Relaxed structures: Pnma TiSi(001) on P4/mmm FePt(100)

3 cells of TiSi(001) on 7 of FePt(100), with [010] along [001]; the film is strained by +2.3% and −2.1% in the plane and +0.0% along its normal. The learned potential PET-MAD placed the film on the substrate, for up to three pairs of terminations. DFT then relaxed up to 6 Å on each side of the interface, with the rest of the substrate held and the rest of the film rigid, and the same atoms of each slab alone.

The interface (35 Fe, 35 Pt, 30 Si and 30 Ti atoms), relaxed in r2SCAN+rVV10:
130
Lattice="0 3.7091 0 -19.0904 0 0 0 0 38.4" pbc="T T F"
Pt -17.727 1.855 6.761
Pt -15 1.855 6.761
Pt -12.272 1.855 6.761
Pt -9.545 1.855 6.761
Pt -6.818 1.855 6.761
Pt -4.091 1.855 6.761
Pt -1.364 1.855 6.761
Fe -16.363 0 8.124
Fe -13.636 0 8.124
Fe -10.909 0 8.124
Fe -8.182 0 8.124
Fe -5.454 0 8.124
Fe -2.727 0 8.124
Fe 0 0 8.124
Pt -17.727 1.855 9.488
Pt -15 1.855 9.488
Pt -12.272 1.855 9.488
Pt -9.545 1.855 9.488
Pt -6.818 1.855 9.488
Pt -4.091 1.855 9.488
Pt -1.364 1.855 9.488
Fe -16.363 0 10.851
Fe -13.636 0 10.851
Fe -10.909 0 10.851
Fe -8.182 0 10.851
Fe -5.454 0 10.851
Fe -2.727 0 10.851
Fe 0 0 10.851
Pt -17.727 1.855 12.215
Pt -15 1.855 12.215
Pt -12.272 1.855 12.215
Pt -9.545 1.855 12.215
Pt -6.818 1.855 12.215
Pt -4.091 1.855 12.215
Pt -1.364 1.855 12.215
Fe -16.363 0 13.579
Fe -13.636 0 13.579
Fe -10.909 0 13.579
Fe -8.182 0 13.579
Fe -5.454 0 13.579
Fe -2.727 0 13.579
Fe 0 0 13.579
Pt -15.002 1.855 14.939
Pt -12.277 1.855 14.915
Pt -9.543 1.855 14.907
Pt -6.82 1.855 14.908
Pt -4.079 1.855 14.889
Pt -17.738 1.855 15.004
Pt -1.342 1.855 14.958
Fe -16.377 0 16.241
Fe -10.886 0 16.195
Fe -8.184 0 16.216
Fe -5.467 0 16.186
Fe -2.673 0 16.215
Fe -13.618 0 16.254
Fe -0.024 0 16.391
Pt -6.828 1.855 17.648
Pt -4.115 1.855 17.563
Pt -14.9 1.855 17.727
Pt -12.263 1.855 17.65
Pt -9.489 1.855 17.66
Pt -1.385 1.855 17.773
Pt -17.755 1.854 17.859
Fe -16.183 0 18.625
Fe -10.865 0 18.648
Fe -5.528 0 18.75
Fe -2.954 0 18.809
Fe -8.092 0 19.009
Fe -13.452 0 19.264
Fe -0.471 0 19.398
Ti -15.667 1.855 20.488
Ti -9.466 1.855 20.526
Ti -2.716 1.855 20.457
Si -17.472 0 20.572
Si -4.452 0 20.73
Si -11.217 0 20.814
Si -7.895 0 21.483
Si -14.284 0 21.603
Si -1.433 0 21.646
Ti -6.028 1.855 21.578
Ti -18.763 1.855 21.699
Ti -12.523 1.855 21.746
Ti -16.586 0 23.009
Si -8.382 1.855 22.987
Ti -10.155 0 23.073
Ti -3.753 0 23.089
Si -14.817 1.855 23.057
Si -1.989 1.855 23.061
Ti -7.013 0 24.14
Si -17.963 1.854 24.133
Si -11.613 1.854 24.131
Si -5.236 1.854 24.08
Ti -13.408 0 24.175
Ti -0.637 0 24.2
Ti -15.614 1.854 25.497
Ti -9.232 1.854 25.46
Ti -2.877 1.854 25.486
Si -17.402 3.708 25.556
Si -11.039 3.708 25.556
Si -4.675 3.708 25.556
Si -14.22 3.708 26.623
Si -7.857 3.708 26.623
Si -1.493 3.708 26.623
Ti -18.8 1.86 26.688
Ti -12.437 1.86 26.688
Ti -6.073 1.86 26.688
Ti -16.562 0.001 27.988
Ti -10.198 0.001 27.988
Ti -3.835 0.001 27.988
Si -14.783 1.856 28.026
Si -8.419 1.856 28.026
Si -2.056 1.856 28.026
Ti -13.369 0 29.136
Ti -7.006 0 29.136
Ti -0.642 0 29.136
Si -17.949 1.857 29.109
Si -11.586 1.857 29.109
Si -5.222 1.857 29.109
Ti -15.59 1.857 30.443
Ti -9.227 1.857 30.443
Ti -2.863 1.857 30.443
Si -17.38 0.004 30.653
Si -11.016 0.004 30.653
Si -4.653 0.004 30.653
Ti -18.981 1.859 31.494
Ti -12.617 1.859 31.494
Ti -6.254 1.859 31.494
Si -14.28 0.005 31.589
Si -7.917 0.005 31.589
Si -1.553 0.005 31.589

The strained slab of Pnma TiSi(001) alone (30 Si and 30 Ti atoms), relaxed in r2SCAN+rVV10:
60
Lattice="0 3.7091 0 -19.0904 0 0 0 0 24" pbc="T T F"
Si -17.191 3.708 6.456
Si -10.828 3.708 6.456
Si -4.464 3.708 6.456
Ti -15.54 1.853 6.554
Ti -9.177 1.853 6.554
Ti -2.813 1.853 6.554
Si -13.957 3.707 7.406
Si -7.594 3.707 7.406
Si -1.23 3.707 7.406
Ti -18.474 1.853 7.65
Ti -12.111 1.853 7.65
Ti -5.747 1.853 7.65
Ti -16.267 3.707 8.931
Ti -9.903 3.707 8.931
Ti -3.54 3.707 8.931
Si -14.484 1.852 8.954
Si -8.121 1.852 8.954
Si -1.757 1.852 8.954
Si -17.677 1.852 10.054
Si -11.314 1.852 10.054
Si -4.951 1.852 10.054
Ti -13.096 3.707 10.058
Ti -6.733 3.707 10.058
Ti -0.369 3.707 10.058
Ti -15.32 1.852 11.398
Ti -8.957 1.852 11.398
Ti -2.593 1.852 11.398
Si -17.111 3.706 11.466
Si -10.748 3.706 11.466
Si -4.385 3.706 11.466
Si -13.929 3.706 12.533
Si -7.566 3.706 12.533
Si -1.202 3.706 12.533
Ti -18.509 1.857 12.598
Ti -12.146 1.857 12.598
Ti -5.782 1.857 12.598
Si -14.492 1.853 13.936
Si -8.128 1.853 13.936
Si -1.765 1.853 13.936
Ti -16.271 3.708 13.898
Ti -9.908 3.708 13.898
Ti -3.544 3.708 13.898
Si -17.658 1.855 15.019
Si -11.295 1.855 15.019
Si -4.931 1.855 15.019
Ti -13.078 3.707 15.046
Ti -6.715 3.707 15.046
Ti -0.352 3.707 15.046
Ti -15.299 1.855 16.352
Ti -8.936 1.855 16.352
Ti -2.572 1.855 16.352
Si -17.089 0.002 16.563
Si -10.726 0.002 16.563
Si -4.362 0.002 16.563
Ti -18.69 1.857 17.404
Ti -12.327 1.857 17.404
Ti -5.963 1.857 17.404
Si -13.989 0.003 17.499
Si -7.626 0.003 17.499
Si -1.262 0.003 17.499

The interface (35 Fe, 35 Pt, 30 Si and 30 Ti atoms), relaxed in r2SCAN+rVV10:
130
Lattice="0 3.7091 0 -19.0904 0 0 0 0 38.4" pbc="T T F"
Fe -16.363 0 6.688
Fe -13.636 0 6.688
Fe -10.909 0 6.688
Fe -8.182 0 6.688
Fe -5.454 0 6.688
Fe -2.727 0 6.688
Fe 0 0 6.688
Pt -17.727 1.855 8.051
Pt -15 1.855 8.051
Pt -12.272 1.855 8.051
Pt -9.545 1.855 8.051
Pt -6.818 1.855 8.051
Pt -4.091 1.855 8.051
Pt -1.364 1.855 8.051
Fe -16.363 0 9.415
Fe -13.636 0 9.415
Fe -10.909 0 9.415
Fe -8.182 0 9.415
Fe -5.454 0 9.415
Fe -2.727 0 9.415
Fe 0 0 9.415
Pt -17.727 1.855 10.778
Pt -15 1.855 10.778
Pt -12.272 1.855 10.778
Pt -9.545 1.855 10.778
Pt -6.818 1.855 10.778
Pt -4.091 1.855 10.778
Pt -1.364 1.855 10.778
Fe -16.363 0 12.142
Fe -13.636 0 12.142
Fe -10.909 0 12.142
Fe -8.182 0 12.142
Fe -5.454 0 12.142
Fe -2.727 0 12.142
Fe 0 0 12.142
Pt -17.727 1.855 13.506
Pt -15 1.855 13.506
Pt -12.272 1.855 13.506
Pt -9.545 1.855 13.506
Pt -6.818 1.855 13.506
Pt -4.091 1.855 13.506
Pt -1.364 1.855 13.506
Fe -16.387 0 14.848
Fe -10.92 0 14.826
Fe -8.167 0 14.84
Fe -19.078 0 14.88
Fe -13.646 0 14.86
Fe -5.43 0 14.868
Fe -2.742 0 14.869
Pt -15.026 1.855 16.164
Pt -12.275 1.855 16.233
Pt -9.556 1.855 16.196
Pt -6.802 1.855 16.189
Pt -1.37 1.855 16.176
Pt -17.722 1.855 16.315
Pt -4.092 1.855 16.325
Fe -10.927 0 17.524
Fe -8.242 0 17.506
Fe -18.973 0 17.646
Fe -13.589 0 17.553
Fe -16.413 0 17.653
Fe -5.417 0 17.658
Fe -2.83 0 17.669
Pt -14.944 1.855 18.791
Pt -6.876 1.854 18.831
Pt -1.292 1.855 18.773
Pt -9.635 1.855 18.907
Pt -12.249 1.855 19.026
Pt -17.698 1.854 19.303
Pt -4.154 1.855 19.27
Ti -13.423 0 20.575
Ti -0.477 0 20.588
Ti -6.596 3.709 20.649
Si -8.327 1.854 20.782
Si -2.292 1.854 20.81
Si -15.121 1.854 21.011
Si -11.723 1.854 21.459
Ti -9.838 0 21.709
Si -18.17 1.854 21.715
Si -5.221 1.854 21.676
Ti -16.423 0 21.895
Ti -3.528 0 21.919
Si -12.217 0 23.002
Si -18.691 0 23.168
Si -5.847 0 23.18
Ti -13.974 1.854 23.181
Ti -7.614 1.854 23.151
Ti -1.349 1.854 23.154
Si -15.459 0 24.245
Si -9.082 0 24.203
Ti -10.871 1.854 24.224
Si -2.713 0 24.291
Ti -17.266 1.854 24.276
Ti -4.484 1.854 24.301
Ti -13.06 3.709 25.543
Ti -6.724 3.709 25.612
Ti -0.365 3.709 25.619
Si -14.879 1.854 25.671
Si -8.515 1.854 25.671
Si -2.152 1.854 25.671
Si -18.06 1.854 26.738
Si -11.696 1.854 26.738
Si -5.333 1.854 26.738
Ti -16.276 0.005 26.803
Ti -9.913 0.005 26.803
Ti -3.549 0.005 26.803
Si -18.622 0.001 28.141
Si -12.259 0.001 28.141
Si -5.896 0.001 28.141
Ti -14.038 1.856 28.103
Ti -7.675 1.856 28.103
Ti -1.311 1.856 28.103
Si -15.425 0.002 29.224
Si -9.062 0.002 29.224
Si -2.699 0.002 29.224
Ti -17.209 1.855 29.251
Ti -10.845 1.855 29.251
Ti -4.482 1.855 29.251
Ti -13.066 0.002 30.558
Ti -6.703 0.002 30.558
Ti -0.339 0.002 30.558
Si -14.856 1.859 30.768
Si -8.493 1.859 30.768
Si -2.129 1.859 30.768
Ti -16.457 0.005 31.609
Ti -10.094 0.005 31.609
Ti -3.73 0.005 31.609
Si -18.12 1.859 31.704
Si -11.757 1.859 31.704
Si -5.393 1.859 31.704
